Relaxed structures: NbPt on amorphous HfSiO4

The learned potential PET-MAD made the oxide and the electrode by melting and quenching. DFT then relaxed the atoms toward forces of 0.1 eV/Å.

A periodic stack of oxide and electrode (Hf19Nb37O76Pt36Si19), relaxed in r2SCAN:
187
Lattice="10.5 0 0 0 10.5 0 0 0 26.8813" pbc="T T T"
O 5.121 3.302 0.028
O 3.028 7.919 0.006
Si 3.543 3.663 0.065
O 7.069 4.967 0.05
Si 6.297 6.409 0.084
Si 2.624 9.502 0.113
O 3.147 5.234 0.209
Si 6.718 3.395 0.275
O 7.3 7.55 0.562
O 6.435 10.267 0.738
Si 10.15 10.026 0.812
O 10.305 6.023 0.912
O 3.716 10.35 0.938
Si 3.498 6.631 0.967
O 1.289 9.735 1.083
O 5.097 6.492 1.19
O 3.017 2.919 1.408
O 9.366 8.855 1.548
O 7.351 2.916 1.663
Si 5.11 10.442 1.727
O 10.1 0.828 1.796
O 10.374 3.312 1.76
Hf 7.466 8.834 2.041
O 2.747 6.793 2.358
O 5.161 1.245 2.622
Hf 0.147 5.02 2.587
Hf 8.896 2.381 2.738
O 5.267 9.132 2.695
Si 3.065 3.225 2.983
O 7.929 0.196 3.082
Hf 1.176 0.487 3.115
O 2 4.393 3.294
O 2.643 1.775 3.659
O 7.09 7.754 3.661
O 4.457 3.529 3.756
O 9.215 4.201 3.806
O 10.406 1.55 4.318
Hf 2.828 6.181 4.317
O 0.695 6.371 4.309
O 4.873 6.441 4.33
O 1.131 9.583 4.306
Hf 4.618 1.371 4.543
Si 7.597 0.557 4.625
O 7.652 2.215 4.604
Hf 5.023 8.512 4.701
Si 7.456 7.018 5.047
O 3.665 10.212 5.022
O 6.135 10.492 5.009
O 7.185 5.419 5.11
O 8.98 7.406 5.295
O 3.148 7.877 5.321
O 8.756 0.007 5.616
Hf 5.175 4.648 5.575
Si 10.355 6.661 5.664
Si 10.02 1.01 5.843
Hf 8.583 3.95 5.841
O 3.275 4.977 5.812
O 4.837 2.577 6.12
O 6.491 7.859 6.087
Hf 2.082 9.363 6.184
O 9.962 5.27 6.38
O 0.648 7.767 6.581
O 0.737 0.385 6.672
O 9.462 2.292 6.687
Pt 6.932 4.026 8.012
Pt 4.846 5.888 8.023
Nb 4.986 2.249 8.071
Nb 6.85 7.756 8.248
Pt 3.375 10.146 8.424
Nb 8.519 1.841 8.609
Nb 0.176 8.029 8.607
Pt 6.119 0.096 8.705
Pt 2.6 7.054 8.814
Nb 0.802 0.172 9.016
Pt 8.685 9.755 8.965
Pt 2.756 2.22 9.261
Nb 4.875 8.279 9.634
Pt 0.194 2.712 9.907
Nb 8.718 4.467 9.956
Pt 8.747 6.995 10.032
Pt 3.119 4.747 10.069
Nb 5.754 5.136 10.245
Pt 6.689 2.369 10.385
Nb 2.474 8.804 10.684
Nb 4.219 0.791 10.878
Nb 1.008 6.215 10.99
Nb 7.108 10.069 11.064
Nb 10.038 9.03 11.355
Pt 6.447 7.237 11.598
Nb 9.226 1.483 11.695
Pt 1.269 0.508 11.944
Nb 2.038 3.178 11.906
Pt 4.767 3.461 12.08
Pt 10.089 4.141 12.301
Nb 7.37 4.539 12.334
Nb 3.809 6.08 12.517
Nb 4.635 9.034 12.726
Nb 9.295 6.944 12.943
Nb 6.355 1.43 13.057
Nb 1.808 8.161 13.094
Pt 3.59 1.188 13.397
Pt 7.662 9.2 13.399
Pt 1.276 5.613 13.765
Pt 8.568 2.384 14.04
Nb 6.455 6.921 14.246
Pt 10.296 9.666 14.21
Nb 0.761 1.791 14.304
Pt 2.944 3.6 14.352
Nb 5.659 4.345 14.527
Nb 8.924 4.943 14.759
Pt 5.471 10.158 14.941
Nb 2.627 9.848 15.064
Nb 3.888 7.079 15.333
Nb 8.138 0.182 15.542
Nb 0.656 7.402 15.536
Pt 8.617 7.716 15.667
Nb 4.779 2.114 15.982
Nb 1.304 4.496 16.25
Pt 7.394 3.259 16.42
Pt 9.971 2.592 16.505
Pt 4.019 4.669 16.68
Pt 2.213 1.991 16.836
Nb 6.599 5.718 16.918
Pt 6.272 8.463 16.878
Nb 0.479 10.472 16.862
Pt 9.709 5.621 17.302
Nb 4.038 9.899 17.297
Pt 6.43 0.735 17.523
Pt 1.909 8.348 17.552
Pt 4.204 7.09 17.949
Pt 8.669 9.738 17.929
Pt 5.469 3.154 18.361
Pt 1.86 5.663 18.416
Nb 8.586 1.844 18.503
Pt 7.716 7.12 18.728
Nb 10.202 7.806 18.66
Nb 3.009 3.352 18.864
O 8.703 3.772 19.725
Si 8.09 5.314 20.079
O 9.847 1.561 20.308
O 1.797 2.553 20.419
O 10.386 7.962 20.539
Hf 10.425 3.516 20.809
O 6.75 5.052 20.947
O 9.451 5.497 21.255
O 7.685 0.551 21.365
O 3.751 3.763 21.383
Si 9.178 1.06 21.73
Si 10.052 6.989 21.764
Si 2.602 2.762 21.864
O 5.872 2.365 21.974
Hf 5.562 4.291 22.248
Si 6.448 0.94 22.359
O 9.227 2.63 22.4
O 0.947 6.649 22.484
O 5.298 10.33 22.492
O 1.336 3.608 22.582
O 9.926 0.062 22.718
O 8.977 7.723 22.715
O 2.961 1.527 22.834
O 6.47 7.291 23.235
O 1.868 9.35 23.28
O 4.421 5.621 23.378
Hf 3.708 10.275 23.699
O 7.293 1.222 23.799
O 6.933 4.21 23.758
Si 7.885 7.72 23.919
Si 5.119 6.907 24.035
Hf 1.954 7.371 23.972
O 3.969 8.09 23.973
Hf 8.302 3.061 24.279
Hf 0.377 10.246 24.451
Hf 1.157 3.521 24.612
O 7.638 9.153 24.643
O 0.32 1.741 24.675
O 1.408 5.627 24.981
O 8.416 6.678 25.023
O 9.772 4.233 25.105
O 0.437 8.041 25.11
O 5.026 0.161 25.173
Hf 6.873 0.205 25.566
O 5.525 6.708 25.582
O 2.309 10.179 25.569
O 2.775 3.114 25.652
Hf 10.137 6.217 25.86
O 7.406 2.358 26.046
O 9.692 10.304 26.192

A periodic stack of oxide and electrode (Hf19Nb37O76Pt36Si19), relaxed in r2SCAN:
187
Lattice="10.5 0 0 0 10.5 0 0 0 26.5841" pbc="T T T"
O 4.459 0.241 0.021
Si 2.488 7.525 0.031
O 9.349 8.414 0.156
O 6.557 1.574 0.316
Hf 6.381 3.635 0.338
O 9.627 0.829 0.397
O 5.484 7.442 0.447
Si 5.707 0.394 1.049
O 4.768 4.832 1.016
O 2.544 8.883 1.005
O 0.861 3.595 1.096
O 6.676 9.602 1.108
O 9.75 6.2 1.348
O 2.688 6.49 1.439
Hf 2.834 0.533 1.636
Hf 2.81 4.258 1.649
O 3.4 2.427 1.674
Si 6.112 8.184 1.719
Si 9.92 0.868 2.005
Hf 9.487 4.184 2.128
O 7.341 4.444 2.193
O 1.005 0.739 2.321
O 7.369 7.418 2.292
Hf 9.189 8.11 2.442
O 5.049 0.586 2.499
O 9.335 2.284 2.538
O 9.184 10.053 2.564
O 4.916 8.471 2.77
Hf 2.72 7.864 3
O 0.709 7.842 3.343
O 2.465 4.312 3.575
Si 6.544 4.732 3.647
O 2.887 9.783 3.63
O 5.523 6.01 3.687
O 5.643 3.407 3.827
O 10.027 4.868 3.909
Hf 5.037 10.038 4.301
O 8.947 8.101 4.41
O 3.388 7.019 4.663
O 3.847 1.08 4.843
O 1.396 2.186 4.861
O 7.538 5 4.872
Si 10.485 8.121 4.861
Si 2.157 3.606 4.997
Si 4.949 6.763 5.02
O 6.439 0.701 5.144
Hf 1.971 0.419 5.42
O 5.558 8.277 5.389
O 0.623 9.459 5.425
Hf 5.211 2.431 5.493
Si 10.35 5.247 5.468
O 0.21 6.803 5.746
O 1.212 4.512 5.94
O 3.493 3.536 5.952
O 5.338 5.868 6.351
O 6.651 3.119 6.741
O 9.373 4.769 6.697
Hf 7.338 4.981 6.9
Nb 7.093 0.49 7.248
Pt 4.367 0.591 7.502
Nb 5.847 8.748 7.484
Pt 9.648 0.441 8.12
Nb 3.217 3.497 8.128
Pt 1.935 0.465 8.163
Nb 4.455 6.361 8.324
Nb 10.437 4.39 8.65
Nb 5.766 2.758 8.68
Pt 1.734 6.435 8.767
Pt 3.526 8.748 8.928
Nb 0.723 8.867 8.999
Pt 6.906 6.606 9.176
Nb 7.97 9.045 9.269
Pt 7.904 4.166 9.602
Pt 9.553 6.817 9.586
Nb 0.878 2.074 9.787
Nb 5.46 0.173 9.853
Nb 8.355 1.605 9.991
Pt 3.546 2.011 10.457
Pt 2.183 4.417 10.582
Nb 4.822 4.916 10.627
Nb 5.64 8.2 10.948
Nb 2.959 7.242 11.068
Nb 1.95 10.348 11.191
Pt 6.186 2.425 11.336
Pt 10.061 3.894 11.335
Nb 10.009 8.904 11.57
Nb 7.982 5.886 11.78
Pt 0.568 6.376 11.757
Pt 7.38 10.333 11.757
Pt 10.043 1.122 11.977
Nb 1.941 2.745 12.699
Nb 4.464 1.218 12.942
Nb 8.045 3.38 12.91
Pt 3.622 9.179 12.945
Pt 5.545 4.428 13.095
Pt 2.806 5.381 13.214
Pt 7.871 8.093 13.174
Nb 5.205 7.03 13.323
Nb 1.372 8.121 13.649
Nb 10.433 5.176 13.972
Nb 7.875 1.096 14.208
Pt 5.975 9.766 14.175
Pt 10.167 10.042 14.182
Pt 10.342 2.368 14.36
Pt 7.562 5.606 14.488
Nb 2.175 0.548 14.638
Pt 3.75 2.915 14.831
Pt 6.4 3.166 15.302
Pt 9.581 7.268 15.349
Nb 4.526 5.519 15.464
Pt 1.949 6.579 15.639
Nb 3.93 8.615 15.707
Nb 1.59 3.922 15.796
Nb 6.864 7.669 15.962
Nb 5.174 0.908 16.077
Nb 8.889 4.021 16.158
Nb 8.472 9.829 16.25
Pt 0.921 9.068 16.503
Nb 10.427 1.158 16.623
Pt 7.664 1.624 17.168
Pt 2.942 0.329 17.34
Nb 10.454 5.955 17.447
Pt 5.821 9.415 17.599
Pt 5.155 6.562 17.711
Nb 5.83 3.78 17.858
Pt 2.541 5.271 17.961
Pt 8.786 7.948 17.975
Nb 2.847 8.066 18.015
Pt 0.382 3.382 18.152
Pt 7.728 5.563 18.187
Nb 8.277 3.244 19.05
Si 3.644 1.533 19.183
O 4.617 2.978 19.33
O 2.307 1.895 20.076
O 3.421 8.644 20.204
O 4.661 0.809 20.421
O 7.469 2.713 20.867
O 2.101 6.352 21.07
O 4.772 6.498 21.119
Si 3.386 7.328 21.123
Hf 5.415 2.664 21.301
O 10.21 2.093 21.841
Hf 1.651 1.933 21.914
Hf 4.136 10.03 21.925
O 7.099 5.742 22.245
O 1.905 3.966 22.347
O 5.958 9.255 22.289
O 3.815 2.179 22.424
Si 1.523 5.526 22.351
Si 5.535 5.873 22.416
O 8.366 10.422 22.412
O 2.137 0.006 22.484
Hf 8.408 1.885 22.52
O 4.931 4.345 22.546
O 10.48 5.87 22.532
O 3.324 8.084 22.622
O 6.289 1.67 22.936
Si 7.378 9.312 23.065
Hf 8.718 6.023 23.377
O 8.217 7.969 23.355
O 2.52 5.898 23.646
O 5.044 6.709 23.747
O 8.549 3.873 23.761
Hf 3.452 3.545 23.961
O 4.22 10.495 23.974
O 2.083 2.033 24.09
Si 3.492 7.197 24.081
Hf 2.163 0.047 24.567
O 7.122 9.918 24.646
O 0.265 9.997 24.65
O 8.512 1.605 24.693
Hf 5.705 0.995 24.764
Si 9.013 3.117 25.129
O 2.826 8.403 25.062
O 5.071 2.897 25.163
O 0.101 3.115 25.263
O 9.208 6.125 25.287
Hf 9.097 10.145 25.564
O 6.275 5.254 25.722
O 3.649 6.415 25.75
O 2.596 3.819 25.912
O 1.02 7.025 26.138
Si 1.349 2.809 26.226
O 1.843 1.225 26.41
O 8.38 3.637 26.54
Si 5.083 6.015 26.475
Si 9.949 6.896 26.455

A periodic stack of oxide and electrode (Hf19Nb37O76Pt36Si19), relaxed in r2SCAN:
187
Lattice="10.5 0 0 0 10.5 0 0 0 26.8933" pbc="T T T"
O 9.12 3.639 0.104
O 3.651 9.997 0.076
Si 8.631 8.97 0.321
O 1.783 3.314 0.543
O 8.268 0.044 0.615
Hf 7.383 4.269 0.73
O 5.317 7.604 0.705
O 1.136 0.535 0.818
O 2.159 8.01 1.025
O 4.084 1.819 1.214
Hf 10.495 4.498 1.165
O 6.873 2.266 1.62
Si 7.286 0.659 1.73
O 8.589 8.057 1.657
Hf 2.005 1.838 1.922
Hf 4.453 8.932 1.883
O 5.89 10.373 1.898
O 5.598 4.586 2.01
O 8.651 5.196 2.03
O 0.536 6.271 2.447
O 0.22 2.862 2.482
Si 1.759 7.374 2.476
Hf 5.099 2.747 2.826
O 3.104 10.188 2.83
O 3.292 6.945 2.905
O 8.207 0.579 3.108
O 3.127 3.209 3.24
Hf 8.956 6.865 3.204
O 1.066 8.661 3.303
O 5.487 8.182 3.439
Hf 5.155 6.064 3.521
O 1.435 1.024 3.988
O 7.115 6.424 3.964
Si 1.964 9.897 3.952
Hf 9.957 2.225 4.238
O 8.478 8.599 4.342
O 8.213 3.106 4.439
O 4.737 1.623 4.494
O 5.691 4.047 4.475
Si 8.362 10.207 4.493
O 9.578 6.026 5.13
O 9.584 0.483 5.173
Hf 2.751 2.593 5.154
O 0.731 3.355 5.264
O 1.942 6.631 5.316
Hf 6.465 8.114 5.267
O 6.951 10.217 5.306
Si 6.96 3.543 5.372
O 4.817 6.672 5.429
O 2.4 9.4 5.394
Hf 0.951 5.292 6.226
O 4.931 9.118 6.181
Hf 5.285 0.607 6.273
O 7.474 4.712 6.346
Hf 3.255 7.815 6.282
O 6.615 2.296 6.389
O 2.814 4.155 6.428
Si 8.555 5.911 6.425
O 3.334 1.286 6.52
O 7.658 7.224 6.792
O 9.71 5.416 7.475
Pt 10.365 1.423 7.959
Nb 2.747 1.224 8.45
Nb 3.185 4.679 8.361
Nb 7.207 2.235 8.452
Pt 1.803 6.95 8.523
Pt 5.784 4.621 8.599
Pt 8.338 10.102 8.559
Pt 4.486 6.95 9.046
Pt 5.522 0.357 9.108
Nb 0.726 9.829 9.13
Nb 7.12 7.386 9.153
Pt 3.312 9.259 9.171
Nb 10.242 5.429 9.498
Pt 1.364 3.125 9.638
Nb 4.536 2.726 9.925
Pt 7.9 4.445 10.144
Pt 9.655 7.961 10.053
Nb 9.431 2.015 10.22
Nb 1.905 7.916 11.018
Nb 7.846 9.894 11.014
Pt 6.824 1.957 11.104
Nb 5.319 5.477 11.148
Nb 2.697 1.02 11.24
Nb 5.445 8.262 11.288
Nb 2.553 4.383 11.507
Pt 0.293 10.414 11.557
Pt 9.92 3.983 11.833
Nb 8.197 6.642 11.894
Pt 5.065 0.188 12.264
Pt 4.681 3.03 12.625
Pt 8.83 1.294 12.909
Nb 7.45 3.966 12.917
Pt 0.814 5.937 12.873
Nb 1.084 2.292 12.968
Nb 3.444 6.761 12.964
Pt 2.686 9.406 13.059
Nb 10.421 8.352 13.193
Pt 7.443 9.217 13.47
Pt 6.181 6.647 13.651
Nb 6.484 1.432 14.11
Nb 3.338 1.368 14.352
Pt 2.636 4.3 14.369
Pt 0.457 0.099 14.505
Pt 8.828 6.213 14.463
Nb 4.947 9.034 14.573
Nb 10.375 4.021 14.844
Nb 5.292 4.339 14.886
Nb 1.011 6.536 15.467
Pt 4.004 6.694 15.467
Nb 8.913 1.342 15.643
Pt 7.815 3.895 15.58
Nb 9.191 8.63 15.574
Nb 2.234 9.048 15.829
Pt 1.448 2.217 16.007
Pt 6.867 9.919 16.115
Nb 6.813 6.76 16.39
Pt 6.096 2.075 16.691
Nb 4.004 0.398 16.833
Nb 3.775 3.312 16.986
Nb 0.243 0.31 17.415
Pt 9.632 3.042 17.524
Nb 1.36 4.698 17.478
Pt 4.962 8.453 17.5
Pt 9.14 5.776 17.553
Pt 0.146 8.065 17.746
Pt 4.931 5.51 17.798
Pt 2.642 6.968 17.755
Pt 8.234 0.682 18.057
Nb 6.967 4.067 18.073
Nb 8.076 8.494 18.244
Nb 2.169 2.139 18.747
Nb 2.241 9.311 18.734
Pt 4.064 0.332 19.467
O 0.969 4.004 19.45
Si 8.872 5.729 19.848
O 7.848 4.369 20.126
O 7.959 7.113 20.119
O 7.675 9.68 20.314
O 2.954 3.163 20.546
Si 1.744 4.226 20.839
O 7.923 1.802 21.012
O 5.732 3.329 20.983
O 5.558 0.549 21.137
Si 7.152 0.409 21.22
Si 7.309 3.298 21.246
O 2.253 5.717 21.174
O 9.69 5.62 21.32
Hf 4.318 2.13 21.593
Hf 7.592 8.21 21.738
O 2.079 8.272 22
O 1.015 3.608 22.179
Si 2.171 6.719 22.443
O 5.927 7.472 22.417
O 7.383 10.189 22.734
O 2.281 1.383 22.82
O 7.7 3.609 22.766
O 9.146 7.729 22.762
Si 9.754 6.227 22.857
Hf 2.506 9.881 23.087
O 3.504 3.516 23.151
Si 1.959 2.927 23.307
O 0.823 6.294 23.296
O 3.55 6.544 23.323
O 5.474 1.873 23.447
Si 5.133 6.71 23.588
O 4.367 9.758 23.609
O 5.868 5.212 23.708
Si 7.404 4.551 24.044
O 8.723 5.51 23.967
Hf 5.948 0.147 24.184
O 1.696 9.56 24.733
O 1.411 3.277 24.771
Hf 4.756 3.408 24.771
O 5.437 7.432 24.993
O 6.833 3.648 25.305
O 3.756 1.884 25.574
O 3.505 4.585 25.756
Si 1.958 4.188 26.047
O 5.862 0.661 26.099
O 7.443 8.493 26.17
Si 6.307 7.329 26.378
O 0.918 5.346 26.465
O 10.08 8.886 26.548
O 7.017 5.903 26.559
Si 4.367 0.924 26.732
Hf 1.463 9.422 26.697
